Relaxed surfaces of PtPdSe2Sb2 (Pca21)

Miller indices refer to the conventional cell with roughly a = 6.3 Å, b = 12.8 Å, c = 6.4 Å. A slab's termination, or an adsorbate's site, needn't be the most stable one. Unless it was free, the lattice is the bulk crystal's, which may come from another functional.

A (010) slab (4 Pd, 4 Pt, 8 Sb and 8 Se atoms), relaxed in r2SCAN+rVV10:
24
Lattice="6.3392 0 0 0 6.3778 0 0 0 25.4121" pbc="T T F"
Se 2.23 4.038 7.173
Se 5.4 5.529 7.173
Pt 6.253 3.271 7.991
Pt 3.083 6.296 7.991
Sb 0.672 0.777 8.473
Sb 3.841 2.412 8.473
Se 0.895 4.015 10.37
Se 4.065 5.552 10.37
Pd 3.265 3.198 11.087
Pd 0.095 6.368 11.087
Sb 2.531 0.74 11.834
Sb 5.7 2.449 11.834
Sb 2.531 3.929 13.579
Sb 5.7 5.638 13.579
Pd 3.265 0.009 14.325
Pd 0.095 3.179 14.325
Se 0.895 0.826 15.042
Se 4.065 2.363 15.042
Sb 0.672 3.966 16.939
Sb 3.841 5.601 16.939
Pt 6.253 0.082 17.421
Pt 3.083 3.107 17.421
Se 2.23 0.849 18.239
Se 5.4 2.34 18.239

A (010) slab (4 Pd, 4 Pt, 8 Sb and 8 Se atoms), relaxed in r2SCAN+rVV10:
24
Lattice="6.3392 0 0 0 6.3778 0 0 0 25.35" pbc="T T F"
Sb 2.193 3.991 7.132
Sb 5.363 5.576 7.132
Pd 6.178 3.23 8.097
Pd 3.009 6.337 8.097
Se 0.624 0.715 8.638
Se 3.794 2.474 8.638
Sb 0.947 4.005 10.35
Sb 4.117 5.561 10.35
Pt 0.147 0.008 11.168
Pt 3.317 3.18 11.168
Se 2.587 0.749 11.854
Se 5.757 2.44 11.854
Se 2.587 3.937 13.496
Se 5.757 5.629 13.496
Pt 0.147 3.197 14.182
Pt 3.317 6.369 14.182
Sb 0.947 0.816 15
Sb 4.117 2.373 15
Se 0.624 3.904 16.712
Se 3.794 5.662 16.712
Pd 6.178 0.041 17.253
Pd 3.009 3.148 17.253
Sb 2.193 0.802 18.218
Sb 5.363 2.387 18.218

A (100) slab (8 Pd, 8 Pt, 16 Sb and 16 Se atoms), relaxed in r2SCAN+rVV10:
48
Lattice="6.3392 0 0 0 12.7223 0 0 0 25.3882" pbc="T T F"
Sb 0.872 2.493 7.026
Sb 2.289 5.671 7.135
Se 0.762 9.021 7.192
Se 2.42 12.153 7.17
Pt 3.126 1.684 7.997
Pd 3.042 8.09 8.045
Pt 0.115 11.318 8.048
Pd 0.017 4.797 8.068
Se 3.86 4 8.506
Sb 5.544 7.294 8.491
Se 5.672 0.906 8.57
Sb 3.97 10.524 8.564
Se 2.474 0.662 10.389
Se 0.741 3.755 10.387
Sb 2.306 7.039 10.351
Sb 0.828 10.266 10.351
Pt 0.084 1.4 11.137
Pd 3.097 4.568 11.112
Pd 6.24 7.87 11.093
Pt 3.222 11.084 11.113
Sb 5.529 5.374 11.829
Se 3.859 8.69 11.845
Sb 4 2.191 11.854
Se 5.655 11.816 11.876
Sb 0.831 2.191 13.534
Se 0.69 8.69 13.543
Se 2.485 11.816 13.512
Sb 2.36 5.374 13.559
Pt 3.253 1.4 14.251
Pd 6.267 4.568 14.277
Pd 3.07 7.87 14.295
Pt 0.053 11.084 14.275
Se 5.643 0.662 14.999
Se 3.91 3.755 15.001
Sb 5.476 7.039 15.037
Sb 3.997 10.266 15.037
Se 2.503 0.906 16.818
Sb 0.8 10.524 16.825
Se 0.69 4 16.883
Sb 2.374 7.294 16.897
Pd 3.187 4.797 17.32
Pd 6.212 8.09 17.343
Pt 3.284 11.318 17.341
Pt 6.295 1.684 17.391
Se 3.931 9.021 18.196
Se 5.59 12.153 18.218
Sb 5.459 5.671 18.253
Sb 4.042 2.493 18.363

A (001) slab (8 Pd, 8 Pt, 16 Sb and 16 Se atoms), relaxed in r2SCAN+rVV10 with the first 24 atoms held:
48
Lattice="6.3778 0 0 0 12.7223 0 0 0 25.4023" pbc="T T F"
Sb 2.433 5.535 10.31
Sb 5.622 7.187 10.31
Se 5.608 0.795 10.413
Se 2.419 11.927 10.413
Pd 6.374 4.725 11.062
Pd 3.185 7.998 11.062
Pt 3.166 1.526 11.156
Pt 6.355 11.197 11.156
Se 3.939 3.905 11.837
Se 0.75 8.817 11.837
Sb 0.771 2.335 11.923
Sb 3.96 10.387 11.923
Sb 0.755 5.535 13.479
Sb 3.944 7.187 13.479
Se 3.959 0.795 13.582
Se 0.77 11.927 13.582
Pd 3.193 4.725 14.232
Pd 0.004 7.998 14.232
Pt 0.023 1.526 14.325
Pt 3.212 11.197 14.325
Se 5.628 3.905 15.007
Se 2.439 8.817 15.007
Sb 2.418 2.335 15.093
Sb 5.607 10.387 15.093
Sb 1.186 5.55 7.085
Sb 4.375 7.172 7.085
Se 4.239 0.704 7.22
Se 1.05 12.018 7.22
Pt 0.226 1.492 8.026
Pd 3.517 4.783 8.038
Pd 0.328 7.94 8.038
Pt 3.415 11.23 8.026
Se 5.914 3.917 8.459
Se 2.725 8.806 8.459
Sb 2.63 2.267 8.582
Sb 5.819 10.456 8.582
Sb 2.634 5.481 16.846
Sb 5.823 7.241 16.846
Se 5.895 0.809 16.905
Se 2.706 11.913 16.905
Pd 0.218 4.635 17.296
Pd 3.407 8.088 17.296
Pt 3.462 1.556 17.376
Pt 0.273 11.167 17.376
Se 4.233 3.819 18.158
Se 1.044 8.904 18.158
Sb 1.17 2.41 18.352
Sb 4.359 10.312 18.352

A (110) slab (8 Pd, 8 Pt, 16 Sb and 16 Se atoms), relaxed in r2SCAN+rVV10:
48
Lattice="6.3392 0 0 0 14.2314 0 0 0 25.0191" pbc="T T F"
Se 5.872 0.429 7.234
Se 0.788 11.212 7.362
Pt 6.293 2.682 7.817
Se 0.675 5.062 7.829
Sb 5.457 9.157 7.804
Pd 3.041 10.151 7.878
Sb 3.731 3.066 8.256
Se 2.576 14.044 8.616
Pd 2.992 5.514 8.992
Pt 0.209 13.002 9.073
Sb 2.265 8.075 9.241
Sb 4.098 12.017 9.247
Sb 5.466 5.958 9.775
Sb 0.833 2.455 10.175
Pd 6.209 8.586 10.31
Pt 3.243 1.439 10.393
Sb 0.889 11.064 10.73
Se 5.701 0.381 10.825
Se 3.839 8.943 11.286
Sb 2.295 5.267 11.491
Pt 3.309 11.455 11.737
Pd 6.215 4.258 11.825
Se 3.851 3.19 12.125
Se 2.559 13.859 12.199
Se 5.728 11.746 12.82
Se 0.682 8.183 12.894
Pd 3.046 7.115 13.195
Pt 0.139 14.15 13.282
Sb 5.464 6.106 13.528
Se 0.67 2.43 13.733
Se 2.532 10.992 14.194
Sb 4.059 0.309 14.289
Pt 0.073 9.934 14.627
Pd 3.039 2.788 14.709
Sb 4.003 8.919 14.844
Sb 2.296 5.415 15.244
Sb 5.434 3.298 15.778
Sb 0.929 13.588 15.772
Pt 3.378 12.603 15.946
Pd 6.162 5.859 16.027
Se 5.746 11.561 16.403
Sb 0.561 8.307 16.763
Pd 6.211 1.223 17.141
Sb 2.288 2.216 17.215
Se 3.845 6.311 17.19
Pt 3.123 8.691 17.202
Se 3.958 0.161 17.658
Se 2.703 10.944 17.785
